Relaxed crystal structures

Ba2CrTcO6 (Fm-3m), relaxed in r2SCAN+U:
{"group": "Fm-3m", "cell": {"a": 7.974}, "sites": [["Ba", "8c", 0.25, 0.25, 0.25], ["Cr", "4a", 0, 0, 0], ["Tc", "4b", 0.5, 0.5, 0.5], ["O", "24e", 0.2522, 0, 0]]}

NiCrO3 (P-1), relaxed in r2SCAN+U:
{"group": "P-1", "cell": {"a": 4.885, "b": 4.925, "c": 5.286, "alpha": 91.76, "beta": 115.54, "gamma": 118.78}, "sites": [["Ni", "2i", 0.2043, 0.3487, 0.0562], ["Cr", "2i", 0.2006, 0.8385, 0.548], ["O", "2i", 0.0093, 0.9498, 0.7363], ["O", "2i", 0.2963, 0.5664, 0.7318], ["O", "2i", 0.3168, 0.7725, 0.2602]]}
